Relaxed structures from a DFT study of these cases:
- bis(ethylcyclopentadienyl)ruthenium adsorbed on a full inhibitor layer of benzotriazole (bound by benzotriazole + OH* → C6H4N3* + H2O; 2.1 per nm²), less one molecule per cell, on amorphous SiO2 with 4.1 OH per nm²
- the reaction O-H* + Ru(EtCp)2 → O-Ru(EtCp)* + EtCpH (Ru(EtCp)2 = bis(ethylcyclopentadienyl)ruthenium) at a full inhibitor layer of benzotriazole (bound by benzotriazole + OH* → C6H4N3* + H2O; 2.1 per nm²), less one molecule per cell, on amorphous SiO2 with 4.1 OH per nm²
- the reaction [C6H4N3]* + Ru(EtCp)2 → EtCp* + [C6H4N3]Ru(EtCp) (Ru(EtCp)2 = bis(ethylcyclopentadienyl)ruthenium) at a full inhibitor layer of benzotriazole (bound by benzotriazole + OH* → C6H4N3* + H2O; 2.1 per nm²) on amorphous SiO2 with 4.1 OH per nm²
- the reaction [C6H4N3]* + Ru(EtCp)2 → EtCp* + [C6H4N3]Ru(EtCp) (Ru(EtCp)2 = bis(ethylcyclopentadienyl)ruthenium) at a full inhibitor layer of benzotriazole (bound by benzotriazole + OH* → C6H4N3* + H2O; 2.1 per nm²), less one molecule per cell, on amorphous SiO2 with 4.1 OH per nm²
- the reaction O-H* + Ru(EtCp)2 → O-Ru(EtCp)* + EtCpH (Ru(EtCp)2 = bis(ethylcyclopentadienyl)ruthenium) at a full inhibitor layer of benzotriazole (bound by benzotriazole + OH* → C6H4N3* + H2O; 2.1 per nm²) on amorphous SiO2 with 4.1 OH per nm²
- bis(ethylcyclopentadienyl)ruthenium adsorbed on a full inhibitor layer of benzotriazole (bound by benzotriazole + OH* → C6H4N3* + H2O; 2.1 per nm²) on amorphous SiO2 with 4.1 OH per nm²

They can include metastable forms and reference structures, such as a clean host or a free molecule. Learned potentials proposed many of the starting structures, and made any amorphous part.

A slab (C26H36N6O58RuSi29), relaxed in r2SCAN+rVV10 with the first 34 atoms held:
156
Lattice="12.0481 0 0 -0.1842 12.0409 0 0 0 30" pbc="T T F"
H 6.495 8.504 6
H 1.397 2.37 6.221
H 5.891 4.253 6.189
H 11.44 11.547 6.236
O 0.269 11.591 6.618
O 0.771 2.226 6.933
O 8.161 3.645 7.092
H 10.633 4.226 7.212
Si 6.606 3.958 7.436
Si 6.571 8.685 7.449
Si 0.771 0.764 7.654
O 7.192 10.182 7.744
H 2.94 4.14 7.884
Si 9.444 3.98 8.027
O 5.941 2.668 8.148
O 7.549 7.546 8.092
O 5.076 8.57 8.086
O 2.237 0.405 8.21
O 6.488 5.182 8.481
O 9.145 0.083 8.704
O 11.695 0.874 8.784
O 9.067 5.368 8.81
O 3.884 10.753 8.875
O 9.703 2.679 8.951
Si 7.654 6.183 8.968
Si 7.948 10.878 9.001
Si 3.326 0.06 9.346
Si 10.2 1.178 9.301
Si 4.285 9.267 9.312
O 8.806 9.659 9.647
O 2.968 8.441 9.835
O 6.863 11.426 10.101
O 5.329 9.28 10.562
O 2.308 11.819 10.685
Si 2.991 4.297 9.334
O 2.989 5.892 9.474
O 4.478 1.161 9.667
Si 5.359 2.522 9.658
O 4.356 3.734 9.993
O 1.765 3.611 10.153
O 7.302 6.484 10.508
Si 2.845 7.024 10.588
O 6.583 2.683 10.724
O 10.327 1.095 10.92
Si 9.234 9.513 11.207
O 1.412 6.792 11.32
O 10.711 10.066 11.469
O 11.743 3.209 11.648
O 4.15 7.022 11.57
Si 1.312 3.312 11.684
O 9.04 7.995 11.707
Si 7.1 11.464 11.711
Si 7.687 7.134 11.922
Si 4.975 8.394 11.91
O 7.877 0.872 12.019
Si 10.485 2.273 12.035
Si 7.567 2.442 11.986
O 9.067 3.124 11.973
Si 2.04 0.3 12.142
O 8.216 10.385 12.093
O 2.029 1.936 12.198
O 0.348 11.859 12.385
O 6.422 7.978 12.52
O 1.711 4.575 12.653
Si 1.182 6.117 12.79
O 3.965 9.239 12.835
Si 11.435 10.64 12.801
O 5.894 11.209 12.755
O 8.048 5.979 12.98
O 0.276 9.376 13.285
O 2.805 11.636 13.254
O 6.899 2.825 13.41
O 11.732 6.105 13.435
O 10.789 1.755 13.542
O 1.947 7.191 13.753
Si 3.387 10.276 13.935
O 10.38 11.248 13.885
H 9.118 3.842 13.996
Si 1.156 8.507 14.335
Si 5.977 11.24 14.409
H 1.883 2.554 14.464
Si 8.579 5.9 14.491
Si 10.14 0.654 14.584
O 8.602 1.163 14.618
Si 7.192 1.937 14.77
O 9.088 4.401 14.786
O 6.131 0.732 14.871
O 9.728 6.948 14.888
O 2.29 9.52 14.854
O 4.584 10.627 14.94
H 4.245 2.03 14.958
Si 11.318 6.567 14.976
O 7.244 10.468 15.033
H 7.233 9.508 15.186
O 0.084 7.923 15.395
C 2.244 2.522 15.481
N 7.176 6.327 15.504
N 6.201 5.427 15.67
H 1.109 0.062 15.758
C 3.562 2.234 15.77
H 6.695 3.767 15.905
N 6.895 7.563 15.927
H 0.259 10.509 16.029
O 7.03 2.851 16.068
H 11.637 4.518 16.052
O 11.66 5.503 16.106
C 5.206 6.113 16.259
H 9.641 11.369 16.298
C 10.343 0.31 16.42
C 5.65 7.453 16.437
H 3.581 4.688 16.488
C 0.564 11.427 16.544
C 1.39 2.729 16.563
N 0.045 2.911 16.611
C 3.924 5.698 16.66
H 2.573 10.772 17.003
C 4.039 2.182 17.099
C 4.837 8.402 17.083
H 5.17 9.419 17.238
C 11.401 12.004 17.178
H 8.362 0.941 17.327
H 5.083 1.949 17.258
C 3.138 6.647 17.262
C 9.435 0.948 17.469
H 7.912 5.011 17.492
C 3.598 7.972 17.487
C 1.687 11.129 17.525
H 2.133 6.381 17.571
C 1.864 2.7 17.895
N 11.817 2.987 17.917
H 2.934 8.668 17.982
H 1.962 12.026 18.079
C 3.21 2.436 18.174
H 1.375 10.367 18.243
Ru 9.84 3.029 18.29
C 8.34 4.584 18.384
C 11.377 0.19 18.497
C 10.055 0.742 18.708
N 0.798 2.879 18.724
H 10.154 5.869 18.72
H 6.928 2.912 18.812
C 9.547 5.029 19.021
C 7.819 3.46 19.072
H 3.572 2.404 19.195
H 0.047 0.015 19.284
H 9.541 0.667 19.656
C 8.752 3.16 20.11
C 9.815 4.138 20.112
H 11.831 4.59 20.538
H 8.674 2.339 20.807
H 11.526 2.158 21.052
C 10.949 4.235 21.077
C 11.278 2.928 21.784
H 10.697 5.007 21.815
H 10.446 2.582 22.401
H 0.094 3.057 22.436

A slab (C13H23N3O58Si29), relaxed in r2SCAN+rVV10 with the first 34 atoms held:
126
Lattice="12.0481 0 0 -0.1842 12.0409 0 0 0 30" pbc="T T F"
H 6.495 8.504 6
H 1.397 2.37 6.221
H 5.891 4.253 6.189
H 11.44 11.547 6.235
O 0.269 11.591 6.618
O 0.771 2.226 6.933
O 8.161 3.645 7.092
H 10.633 4.226 7.212
Si 6.606 3.958 7.436
Si 6.571 8.685 7.449
Si 0.771 0.764 7.654
O 7.192 10.182 7.744
H 2.94 4.14 7.884
Si 9.444 3.98 8.027
O 5.941 2.668 8.148
O 7.549 7.546 8.092
O 5.076 8.57 8.086
O 2.237 0.405 8.21
O 6.488 5.182 8.481
O 9.145 0.083 8.704
O 11.695 0.874 8.784
O 9.067 5.368 8.81
O 3.884 10.753 8.875
O 9.703 2.679 8.951
Si 7.654 6.183 8.968
Si 7.948 10.878 9.001
Si 3.326 0.06 9.346
Si 10.2 1.178 9.301
Si 4.285 9.267 9.312
O 8.806 9.659 9.647
O 2.968 8.441 9.835
O 6.863 11.426 10.101
O 5.329 9.28 10.562
O 2.308 11.819 10.685
Si 2.994 4.3 9.333
O 2.987 5.896 9.468
O 4.473 1.165 9.664
Si 5.358 2.522 9.666
O 4.364 3.745 9.987
O 1.779 3.616 10.166
O 7.304 6.47 10.516
Si 2.848 7.024 10.585
O 6.531 2.66 10.798
O 10.328 1.092 10.911
Si 9.225 9.501 11.21
O 1.419 6.797 11.324
O 10.704 10.042 11.481
O 11.73 3.24 11.607
O 4.15 7.021 11.569
Si 1.3 3.319 11.689
O 9.029 7.983 11.712
Si 7.097 11.459 11.714
O 9.042 3.151 11.87
Si 7.672 7.131 11.931
Si 4.966 8.399 11.912
O 7.888 0.859 12.049
Si 10.458 2.317 11.973
Si 7.575 2.429 12.019
Si 2.027 0.299 12.132
O 8.212 10.377 12.093
O 1.992 1.933 12.209
O 0.346 11.823 12.365
O 6.412 7.987 12.515
O 1.69 4.577 12.67
O 5.877 11.202 12.741
Si 1.181 6.128 12.793
O 3.947 9.225 12.849
Si 11.442 10.607 12.806
O 8.002 5.999 13.028
O 2.803 11.63 13.229
O 0.258 9.331 13.3
O 11.721 6.148 13.414
O 10.722 1.798 13.476
O 7.081 2.795 13.524
O 1.956 7.186 13.769
Si 3.363 10.279 13.932
O 10.429 11.235 13.915
H 8.946 3.815 14.084
Si 1.155 8.494 14.36
Si 5.961 11.219 14.399
H 1.222 1.098 14.463
Si 8.567 5.917 14.526
Si 10.241 0.668 14.556
O 8.665 0.96 14.75
O 9.146 4.437 14.794
O 6.143 0.712 14.86
Si 7.297 1.832 14.864
O 9.721 6.969 14.899
O 2.253 9.553 14.872
O 4.549 10.651 14.937
Si 11.304 6.57 14.96
O 7.185 10.372 14.998
H 3.56 1.641 15.078
H 7.101 9.417 15.165
H 2.509 3.026 15.404
O 0.11 7.877 15.434
C 1.507 1.112 15.519
N 7.188 6.27 15.595
C 2.732 1.995 15.692
H 1.753 0.072 15.768
N 6.693 7.493 15.807
H 11.201 4.564 15.962
N 6.399 5.261 15.971
O 11.641 5.42 16.032
H 6.948 3.639 16.131
C 11.046 0.818 16.246
O 7.212 2.69 16.2
C 0.315 1.539 16.296
C 5.495 7.261 16.384
C 5.306 5.855 16.475
H 10.974 11.81 16.564
H 3.065 1.994 16.733
H 4.644 9.219 16.803
C 4.51 8.148 16.853
C 4.129 5.295 16.999
C 0.192 2.593 17.138
H 3.996 4.222 17.053
C 10.187 1.586 17.204
C 3.36 7.585 17.347
H 9.16 1.345 17.427
H 0.971 3.306 17.367
C 3.164 6.179 17.41
C 10.897 2.622 17.694
H 2.564 8.231 17.697
H 2.221 5.806 17.791
H 10.535 3.358 18.4

A molecule (C13H13N3Ru), relaxed in r2SCAN+rVV10:
30
C13H13N3Ru
C 3.997 -0.513 -2.433
C 3.859 0.746 -3.06
C 2.699 1.484 -2.966
C 1.652 0.934 -2.217
N 0.405 1.429 -1.947
N -0.158 0.516 -1.215
N 0.622 -0.569 -0.962
C 1.796 -0.332 -1.588
C 2.978 -1.073 -1.692
H 4.932 -1.049 -2.541
H 4.693 1.135 -3.63
H 2.592 2.448 -3.446
H 3.083 -2.037 -1.212
Ru -1.153 -0.722 0.068
C -1.48 -1.785 1.876
C -1.952 -0.425 1.988
C -1.459 0.585 2.97
C -1.558 2.026 2.483
C -2.993 -0.254 1.013
C -3.118 -1.472 0.281
C -2.19 -2.425 0.827
H -0.685 -2.219 2.465
H -2.031 0.469 3.9
H -0.422 0.344 3.219
H -1.019 2.153 1.543
H -1.135 2.71 3.218
H -2.596 2.32 2.317
H -3.543 0.655 0.823
H -3.782 -1.645 -0.552
H -2.034 -3.431 0.471

A slab (C26H36N6O58RuSi29), relaxed in r2SCAN+rVV10 with the first 34 atoms held:
156
Lattice="12.0481 0 0 -0.1842 12.0409 0 0 0 30" pbc="T T F"
H 6.495 8.504 6
H 1.397 2.37 6.221
H 5.891 4.253 6.189
H 11.44 11.547 6.235
O 0.269 11.591 6.618
O 0.771 2.226 6.933
O 8.161 3.645 7.092
H 10.633 4.226 7.212
Si 6.606 3.958 7.436
Si 6.571 8.685 7.449
Si 0.771 0.764 7.654
O 7.192 10.182 7.744
H 2.94 4.14 7.884
Si 9.444 3.98 8.027
O 5.941 2.668 8.148
O 7.549 7.546 8.092
O 5.076 8.57 8.086
O 2.237 0.405 8.21
O 6.488 5.182 8.481
O 9.145 0.083 8.704
O 11.695 0.874 8.784
O 9.067 5.368 8.81
O 3.884 10.753 8.875
O 9.703 2.679 8.951
Si 7.654 6.183 8.968
Si 7.948 10.878 9.001
Si 3.326 0.06 9.346
Si 10.2 1.178 9.301
Si 4.285 9.267 9.312
O 8.806 9.659 9.647
O 2.968 8.441 9.835
O 6.863 11.426 10.101
O 5.329 9.28 10.562
O 2.308 11.819 10.685
Si 3.02 4.302 9.328
O 3.029 5.897 9.457
O 4.467 1.164 9.657
Si 5.36 2.512 9.662
O 4.385 3.746 9.988
O 1.808 3.604 10.149
O 7.329 6.439 10.531
Si 2.858 7.021 10.573
O 6.529 2.602 10.788
O 10.351 1.113 10.902
Si 9.191 9.48 11.22
O 1.41 6.781 11.268
O 11.729 3.311 11.531
O 10.657 10.052 11.514
O 4.138 7.034 11.582
O 9.019 3.2 11.735
Si 1.301 3.33 11.665
O 9.015 7.968 11.734
Si 7.098 11.494 11.705
Si 10.44 2.412 11.876
Si 4.975 8.399 11.921
Si 7.598 2.439 11.994
Si 7.672 7.078 11.97
Si 2.01 0.295 12.137
O 7.961 0.862 12.058
O 8.161 10.355 12.112
O 1.943 1.928 12.209
O 0.332 11.809 12.393
O 6.422 7.982 12.504
O 1.709 4.583 12.642
Si 1.177 6.129 12.741
O 5.846 11.3 12.705
Si 11.402 10.618 12.83
O 3.984 9.257 12.866
O 7.984 5.979 13.105
O 11.72 6.131 13.35
O 2.774 11.64 13.257
O 10.688 1.888 13.374
O 0.163 9.343 13.39
O 7.091 2.793 13.481
O 1.941 7.217 13.697
O 10.347 11.298 13.9
Si 3.366 10.288 13.952
H 7.893 10.167 14.307
Si 10.223 0.77 14.414
Si 1.132 8.481 14.368
Si 5.946 11.282 14.359
Si 8.448 5.998 14.657
O 6.19 0.758 14.868
O 8.726 1.08 14.875
Si 7.301 1.928 14.868
Si 11.309 6.49 14.914
O 9.753 6.93 14.852
O 2.246 9.538 14.859
O 7.151 10.356 14.89
O 4.554 10.714 14.945
O 8.78 4.576 15.277
N 5.857 6.499 15.307
O 0.146 7.769 15.439
N 7.134 6.791 15.568
H 8.061 3.986 15.706
H 11.368 4.368 15.725
N 11.29 1.074 15.809
H 4.273 1.565 15.904
O 11.667 5.274 15.906
H 3.093 6.726 15.904
N 11.701 2.315 16.104
O 7.14 2.909 16.101
C 5.187 7.172 16.261
H 4.585 4.211 16.379
C 3.808 7.254 16.522
N 7.369 7.581 16.617
N 11.554 0.132 16.711
C 4.309 2.034 16.873
H 9.204 2.506 17.075
C 4.455 3.445 17.132
C 6.135 7.852 17.078
C 0.245 2.169 17.303
H 8.096 0.105 17.593
C 3.422 8.037 17.582
C 0.149 0.802 17.685
H 2.367 8.14 17.808
H 0.893 4.167 17.854
H 8.287 5.093 17.875
Ru 6.216 2.392 17.968
C 4.26 1.373 18.116
C 8.957 2.189 18.084
C 7.993 1.024 18.158
C 0.822 3.129 18.154
C 5.719 8.648 18.16
H 4.162 0.307 18.263
C 4.366 8.725 18.39
C 4.46 3.669 18.528
H 9.9 1.973 18.612
H 10.57 4.537 18.648
H 5.133 5.676 18.682
C 8.12 3.207 18.837
H 6.441 9.173 18.774
C 0.624 0.361 18.933
C 8.418 4.67 18.876
H 3.443 5.441 19.009
C 4.39 2.369 19.139
C 4.434 5.008 19.193
H 3.998 9.329 19.212
H 0.362 11.362 19.223
C 9.845 4.968 19.34
C 7.261 1.13 19.359
C 1.249 2.682 19.379
H 10.019 6.045 19.371
H 7.692 5.172 19.524
C 1.153 1.317 19.763
C 7.352 2.497 19.79
H 6.704 0.346 19.853
H 1.677 3.388 20.081
H 4.386 2.177 20.202
H 10.036 4.554 20.333
H 1.513 1.03 20.745
H 6.875 2.91 20.667
C 4.704 5.008 20.689
H 5.712 4.661 20.917
H 4.607 6.019 21.086
H 3.998 4.372 21.228

A slab (C19H26N6O58RuSi29), relaxed in r2SCAN+rVV10 with the first 34 atoms held:
139
Lattice="12.0481 0 0 -0.1842 12.0409 0 0 0 30" pbc="T T F"
H 6.495 8.504 6
H 1.397 2.37 6.221
H 5.891 4.253 6.189
H 11.44 11.547 6.235
O 0.269 11.591 6.618
O 0.771 2.226 6.933
O 8.161 3.645 7.092
H 10.633 4.226 7.212
Si 6.606 3.958 7.436
Si 6.571 8.685 7.449
Si 0.771 0.764 7.654
O 7.192 10.182 7.744
H 2.94 4.14 7.884
Si 9.444 3.98 8.027
O 5.941 2.668 8.148
O 7.549 7.546 8.092
O 5.076 8.57 8.086
O 2.237 0.405 8.21
O 6.488 5.182 8.481
O 9.145 0.083 8.704
O 11.695 0.874 8.784
O 9.067 5.368 8.81
O 3.884 10.753 8.875
O 9.703 2.679 8.951
Si 7.654 6.183 8.968
Si 7.948 10.878 9.001
Si 3.326 0.06 9.346
Si 10.2 1.178 9.301
Si 4.285 9.267 9.312
O 8.806 9.659 9.647
O 2.968 8.441 9.835
O 6.863 11.426 10.101
O 5.329 9.28 10.562
O 2.308 11.819 10.685
Si 3.024 4.302 9.332
O 3.026 5.898 9.468
O 4.465 1.164 9.656
Si 5.361 2.509 9.655
O 4.391 3.746 9.991
O 1.817 3.61 10.165
O 7.309 6.44 10.531
Si 2.853 7.024 10.581
O 6.557 2.592 10.746
O 10.36 1.114 10.902
Si 9.19 9.466 11.219
O 1.412 6.789 11.29
O 11.738 3.312 11.541
O 10.67 10.003 11.507
O 4.133 7.04 11.591
O 9.04 3.199 11.735
Si 1.306 3.336 11.679
O 9.001 7.949 11.733
Si 7.113 11.491 11.707
Si 10.458 2.402 11.89
Si 4.967 8.408 11.921
Si 7.615 2.435 11.956
Si 7.655 7.075 11.97
Si 1.994 0.294 12.134
O 7.982 0.861 12.056
O 8.148 10.332 12.09
O 1.951 1.933 12.223
O 0.31 11.82 12.354
O 6.403 7.97 12.532
O 1.705 4.59 12.665
O 5.853 11.336 12.71
Si 1.174 6.142 12.766
Si 11.388 10.628 12.817
O 3.989 9.27 12.87
O 7.933 5.96 13.108
O 2.75 11.637 13.26
O 10.713 1.885 13.391
O 7.053 2.825 13.411
O 11.714 6.153 13.369
O 0.199 9.388 13.399
O 1.938 7.222 13.73
O 10.27 11.309 13.802
Si 3.37 10.303 13.955
Si 10.182 0.752 14.401
Si 1.138 8.508 14.384
Si 5.962 11.361 14.359
Si 8.471 5.919 14.631
H 3.264 2.669 14.731
Si 7.296 2.014 14.825
O 9.701 6.95 14.815
O 6.193 0.836 14.876
O 8.728 1.209 14.882
Si 11.272 6.539 14.917
O 2.293 9.52 14.891
H 7.418 9.66 14.865
O 7.268 10.612 14.92
O 4.575 10.75 14.922
O 8.934 4.511 15.187
O 0.118 7.808 15.437
H 8.204 3.92 15.651
N 7.129 6.572 15.673
N 11.257 0.804 15.81
C 3.495 2.925 15.757
H 10.931 4.599 15.927
O 11.566 5.328 15.939
N 0.012 11.953 15.942
O 7.143 3.08 16.001
H 2.521 4.926 15.978
N 7.296 7.835 16.031
N 5.946 6.017 16.068
Ru 5.248 3.938 16.349
C 3.118 4.142 16.419
H 4.628 1.138 16.468
N 11.18 1.755 16.742
C 4.209 2.105 16.685
C 5.309 7.05 16.699
C 6.187 8.159 16.72
C 0.812 0.3 17.072
H 3.277 6.417 17.157
C 4.022 7.185 17.248
C 5.886 9.353 17.397
H 6.598 10.167 17.42
H 2.221 10.895 17.36
C 0.147 1.455 17.572
C 3.664 4.092 17.735
C 1.714 11.767 17.756
C 4.36 2.836 17.899
C 3.722 8.368 17.879
C 4.654 9.427 17.99
H 6.875 1.664 18.119
H 2.731 8.498 18.298
H 5.673 0.422 18.48
H 3.596 4.849 18.501
H 4.368 10.325 18.525
C 0.557 2.067 18.769
C 2.266 0.326 18.934
C 6.146 1.33 18.86
C 5.11 2.416 19.12
H 0.057 2.951 19.145
C 1.606 1.482 19.432
H 2.906 11.959 19.509
H 5.59 3.301 19.551
H 6.677 1.072 19.777
H 4.386 2.073 19.869
H 1.948 1.91 20.367

A slab (C26H36N6O58RuSi29), relaxed in r2SCAN+rVV10 with the first 34 atoms held:
156
Lattice="12.0481 0 0 -0.1842 12.0409 0 0 0 30" pbc="T T F"
H 6.495 8.504 6
H 1.397 2.37 6.221
H 5.891 4.253 6.189
H 11.44 11.547 6.236
O 0.269 11.591 6.618
O 0.771 2.226 6.933
O 8.161 3.645 7.092
H 10.633 4.226 7.212
Si 6.606 3.958 7.436
Si 6.571 8.685 7.449
Si 0.771 0.764 7.654
O 7.192 10.182 7.744
H 2.94 4.14 7.884
Si 9.444 3.98 8.027
O 5.941 2.668 8.148
O 7.549 7.546 8.092
O 5.076 8.57 8.086
O 2.237 0.405 8.21
O 6.488 5.182 8.481
O 9.145 0.083 8.704
O 11.695 0.874 8.784
O 9.067 5.368 8.81
O 3.884 10.753 8.875
O 9.703 2.679 8.951
Si 7.654 6.183 8.968
Si 7.948 10.878 9.001
Si 3.326 0.06 9.346
Si 10.2 1.178 9.301
Si 4.285 9.267 9.312
O 8.806 9.659 9.647
O 2.968 8.441 9.835
O 6.863 11.426 10.101
O 5.329 9.28 10.562
O 2.308 11.819 10.685
Si 3.019 4.295 9.326
O 3.025 5.892 9.453
O 4.466 1.164 9.653
Si 5.362 2.51 9.669
O 4.386 3.747 9.987
O 1.805 3.591 10.138
O 7.303 6.444 10.523
Si 2.857 7.018 10.565
O 6.501 2.592 10.831
O 10.339 1.12 10.899
Si 9.194 9.475 11.221
O 1.41 6.776 11.263
O 11.712 3.328 11.512
O 10.669 10.008 11.541
O 4.135 7.031 11.578
O 8.985 3.208 11.728
Si 1.286 3.319 11.65
O 9.006 7.954 11.723
Si 7.103 11.482 11.715
Si 10.415 2.43 11.856
Si 4.963 8.403 11.915
Si 7.581 2.426 12.034
Si 7.655 7.091 11.95
Si 1.988 0.282 12.134
O 7.957 0.855 12.088
O 8.165 10.347 12.09
O 1.911 1.916 12.205
O 0.313 11.79 12.376
O 6.402 7.969 12.512
O 1.726 4.566 12.626
Si 1.201 6.112 12.731
O 5.86 11.285 12.73
O 3.971 9.255 12.857
Si 11.392 10.608 12.858
O 7.955 5.961 13.068
O 10.656 1.91 13.346
O 11.746 6.073 13.349
O 2.74 11.622 13.259
O 0.168 9.347 13.445
O 7.11 2.77 13.546
O 1.948 7.199 13.695
Si 3.359 10.287 13.949
O 10.334 11.316 13.896
Si 10.285 0.792 14.425
Si 1.147 8.459 14.388
Si 5.986 11.241 14.386
Si 8.537 5.866 14.556
O 9.764 6.869 14.828
O 6.336 0.69 14.928
Si 7.379 1.918 14.939
O 8.952 4.347 14.901
Si 11.33 6.437 14.897
O 2.286 9.489 14.884
O 7.182 10.314 14.916
O 4.552 10.72 14.928
O 8.853 1.176 15.019
H 7.075 9.35 15.015
O 0.158 7.706 15.44
N 11.612 1.078 15.593
H 9.605 4.259 15.609
H 11.738 4.258 15.634
N 7.236 6.333 15.684
N 6.626 7.515 15.682
N 0.035 2.318 15.817
O 11.52 5.176 15.892
N 0.364 0.08 15.962
O 7.067 2.73 16.277
C 1.239 2.105 16.382
H 7.099 3.705 16.357
C 1.441 0.699 16.476
H 10.132 9.582 16.509
N 6.833 5.474 16.623
H 2.099 4.083 16.693
C 5.744 7.427 16.698
H 4.71 9.337 16.739
C 2.243 3.012 16.769
C 2.643 0.165 16.975
H 2.607 11.136 17.039
C 3.422 2.467 17.212
C 4.815 8.36 17.19
C 3.62 1.064 17.319
C 5.879 6.144 17.293
C 9.599 9.045 17.279
H 4.246 3.119 17.473
H 7.758 10.28 17.579
H 9.691 0.217 17.73
H 4.584 0.708 17.661
H 10.943 7.305 17.703
C 10.021 7.829 17.902
C 8.346 9.417 17.854
H 9.32 1.897 18.146
H 10.967 1.285 18.323
C 4.051 7.963 18.259
C 9.911 1.025 18.431
C 5.103 5.762 18.4
H 3.316 8.645 18.669
C 7.999 8.429 18.828
H 5.228 4.795 18.869
C 4.195 6.684 18.86
C 9.029 7.434 18.858
H -0.072 11.351 19.005
H 8.446 5.414 19.116
H 10.936 5.357 19.068
H 7.1 8.414 19.427
Ru 9.859 9.389 19.412
C 9.016 6.175 19.666
H 3.57 6.437 19.71
C 11.385 10.897 19.787
C 9.598 0.587 19.855
H 8.522 0.43 19.969
C 10.403 5.63 19.981
C 10.125 11.378 20.272
H 0.565 9.114 20.362
H 10.998 6.381 20.505
C 11.721 9.705 20.5
H 9.865 1.393 20.55
H 10.34 4.737 20.605
H 8.463 6.358 20.593
C 9.693 10.469 21.292
C 10.674 9.44 21.435
H 8.78 10.56 21.862
H 10.637 8.619 22.134

A slab (C26H36N6O58RuSi29), relaxed in r2SCAN+rVV10 with the first 34 atoms held:
156
Lattice="12.0481 0 0 -0.1842 12.0409 0 0 0 30" pbc="T T F"
H 6.495 8.504 6
H 1.397 2.37 6.221
H 5.891 4.253 6.189
H 11.44 11.547 6.236
O 0.269 11.591 6.618
O 0.771 2.226 6.933
O 8.161 3.645 7.092
H 10.633 4.226 7.212
Si 6.606 3.958 7.436
Si 6.571 8.685 7.449
Si 0.771 0.764 7.654
O 7.192 10.182 7.744
H 2.94 4.14 7.884
Si 9.444 3.98 8.027
O 5.941 2.668 8.148
O 7.549 7.546 8.092
O 5.076 8.57 8.086
O 2.237 0.405 8.21
O 6.488 5.182 8.481
O 9.145 0.083 8.704
O 11.695 0.874 8.784
O 9.067 5.368 8.81
O 3.884 10.753 8.875
O 9.703 2.679 8.951
Si 7.654 6.183 8.968
Si 7.948 10.878 9.001
Si 3.326 0.06 9.346
Si 10.2 1.178 9.301
Si 4.285 9.267 9.312
O 8.806 9.659 9.647
O 2.968 8.441 9.835
O 6.863 11.426 10.101
O 5.329 9.28 10.562
O 2.308 11.819 10.685
Si 3.012 4.304 9.329
O 3.016 5.899 9.468
O 4.467 1.164 9.655
Si 5.355 2.514 9.661
O 4.379 3.748 9.986
O 1.798 3.61 10.15
O 7.31 6.445 10.524
Si 2.845 7.026 10.583
O 6.517 2.604 10.798
O 10.345 1.113 10.899
Si 9.201 9.482 11.217
O 1.403 6.788 11.291
O 11.717 3.316 11.533
O 10.674 10.03 11.51
O 4.13 7.039 11.589
O 9.009 3.2 11.738
Si 1.289 3.335 11.666
O 9.02 7.962 11.715
Si 7.106 11.48 11.716
Si 10.433 2.408 11.876
Si 4.974 8.4 11.92
Si 7.596 2.426 11.989
Si 7.679 7.087 11.95
Si 2.001 0.302 12.132
O 7.965 0.856 12.059
O 8.167 10.345 12.095
O 1.934 1.935 12.205
O 0.327 11.805 12.351
O 6.413 7.951 12.52
O 1.698 4.583 12.649
Si 1.178 6.132 12.768
Si 11.425 10.606 12.821
O 5.879 11.31 12.758
O 4.006 9.267 12.876
O 8.022 5.959 13.054
O 2.775 11.648 13.24
O 10.673 1.871 13.366
O 11.725 6.134 13.397
O 0.204 9.337 13.371
O 7.092 2.76 13.495
O 1.962 7.21 13.715
Si 3.362 10.307 13.941
O 10.378 11.28 13.892
Si 10.265 0.739 14.424
Si 1.158 8.486 14.372
Si 5.963 11.268 14.413
Si 8.538 5.905 14.577
O 8.782 1.077 14.925
Si 7.364 1.878 14.853
O 9.728 6.953 14.857
O 2.268 9.544 14.863
O 4.535 10.742 14.948
O 6.243 0.738 14.958
O 9.072 4.462 15.017
Si 11.306 6.533 14.951
O 7.181 10.38 14.963
H 7.091 9.43 15.157
O 0.161 7.794 15.442
H 8.56 3.871 15.613
N 7.101 6.329 15.563
N 0.57 0.535 15.703
N 11.389 1.054 15.751
N 6.219 5.349 15.799
H 11.076 4.538 15.914
N 6.678 7.557 15.86
H 6.729 3.686 16.027
O 11.615 5.336 15.986
H 9.937 9.862 16.035
O 7.301 2.878 16.124
C 5.139 5.976 16.296
C 5.435 7.365 16.356
H 3.276 0.46 16.591
C 1.25 1.26 16.611
N 11.207 2.083 16.585
H 3.658 4.411 16.609
C 3.891 5.465 16.691
C 4.499 8.276 16.875
H 4.715 9.333 16.937
C 2.593 1.18 17.024
C 10.312 9.534 16.993
C 0.363 2.224 17.168
C 2.977 6.378 17.157
H 0.202 10.632 17.184
C 3.286 7.761 17.261
H 1.986 6.042 17.44
H 6.833 10.683 17.478
H 8.866 0.821 17.614
H 2.521 8.431 17.636
C 11.54 9.937 17.606
H 8.717 8.128 17.689
C 9.671 8.602 17.865
C 2.988 2.063 17.999
H 5.951 0.794 18.115
C 0.79 3.123 18.162
H 4.585 11.523 18.222
H 4.011 2.038 18.355
C 6.65 10.906 18.534
C 8.988 0.341 18.574
C 2.098 3.018 18.563
H 0.115 3.859 18.579
C 5.51 11.917 18.649
H 2.042 10.705 18.697
C 11.665 9.264 18.866
Ru 9.868 10.512 18.87
C 10.5 8.442 19.021
H 6.37 9.963 19.013
C 7.918 11.409 19.147
H 10.899 1.232 19.33
H 2.478 3.689 19.325
C 10.067 0.562 19.484
H 5.5 0.134 19.692
H 1.423 8.477 19.667
C 1.586 10.624 19.687
C 0.768 9.346 19.821
H 0.951 11.503 19.824
H 10.285 7.817 19.876
H 2.391 10.656 20.423
C 8.457 11.047 20.426
C 9.67 11.776 20.631
H 0.386 9.251 20.842
H 8.023 10.326 21.104
H 10.313 11.711 21.497
